Relaxed crystal structures

Sr3Bi2O (Cmcm), relaxed in r2SCAN+rVV10:
{"group": "Cmcm", "cell": {"a": 3.886, "b": 25.667, "c": 7.347}, "sites": [["Sr", "4c", 0, 0.2049, 0.25], ["Sr", "8f", 0, 0.4056, 0.5003], ["Bi", "4c", 0, 0.002, 0.25], ["Bi", "4c", 0, 0.8188, 0.25], ["O", "4c", 0, 0.649, 0.25]]}

Ba3Hg2O (Cmcm), relaxed in r2SCAN+rVV10:
{"group": "Cmcm", "cell": {"a": 4.236, "b": 23.776, "c": 8.074}, "sites": [["Ba", "4c", 0, 0.2118, 0.25], ["Ba", "8f", 0, 0.4112, 0.5066], ["Hg", "4c", 0, 0.8351, 0.25], ["Hg", "4c", 0, 0.9931, 0.25], ["O", "4c", 0, 0.6523, 0.25]]}

Ca3Sb2O (Cmcm), relaxed in r2SCAN+rVV10:
{"group": "Cmcm", "cell": {"a": 3.632, "b": 23.98, "c": 6.901}, "sites": [["Ca", "4c", 0, 0.205, 0.25], ["Ca", "8f", 0, 0.405, 0.5016], ["Sb", "4c", 0, 0.0018, 0.25], ["Sb", "4c", 0, 0.819, 0.25], ["O", "4c", 0, 0.6496, 0.25]]}

Mg3Bi2O (Cmcm), relaxed in r2SCAN+rVV10:
{"group": "Cmcm", "cell": {"a": 3.436, "b": 22.527, "c": 6.663}, "sites": [["Mg", "4c", 0, 0.1987, 0.25], ["Mg", "8f", 0, 0.3984, 0.5112], ["Bi", "4c", 0, 0.0017, 0.25], ["Bi", "4c", 0, 0.8156, 0.25], ["O", "4c", 0, 0.6526, 0.25]]}

Ba3Bi2O (Cmcm), relaxed in r2SCAN+rVV10:
{"group": "Cmcm", "cell": {"a": 4.038, "b": 27.168, "c": 7.676}, "sites": [["Ba", "4c", 0, 0.2044, 0.25], ["Ba", "8f", 0, 0.408, 0.4953], ["Bi", "4c", 0, 0.0025, 0.25], ["Bi", "4c", 0, 0.819, 0.25], ["O", "4c", 0, 0.6461, 0.25]]}

Ba3Tl2O (Cmcm), relaxed in r2SCAN+rVV10:
{"group": "Cmcm", "cell": {"a": 4.345, "b": 23.415, "c": 8.5}, "sites": [["Ba", "4c", 0, 0.2154, 0.25], ["Ba", "8f", 0, 0.4109, 0.5241], ["Tl", "4c", 0, 0.9885, 0.25], ["Tl", "4c", 0, 0.843, 0.25], ["O", "4c", 0, 0.6575, 0.25]]}

TlBa3OTe (Cmcm), no spin, relaxed in r2SCAN+rVV10:
{"group": "Cmcm", "cell": {"a": 4.405, "b": 25.528, "c": 7.434}, "sites": [["Ba", "4c", 0, 0.2087, 0.25], ["Ba", "8f", 0, 0.4048, 0.4946], ["Tl", "4c", 0, 1.0073, 0.25], ["Te", "4c", 0, 0.8195, 0.25], ["O", "4c", 0, 0.6558, 0.25]]}
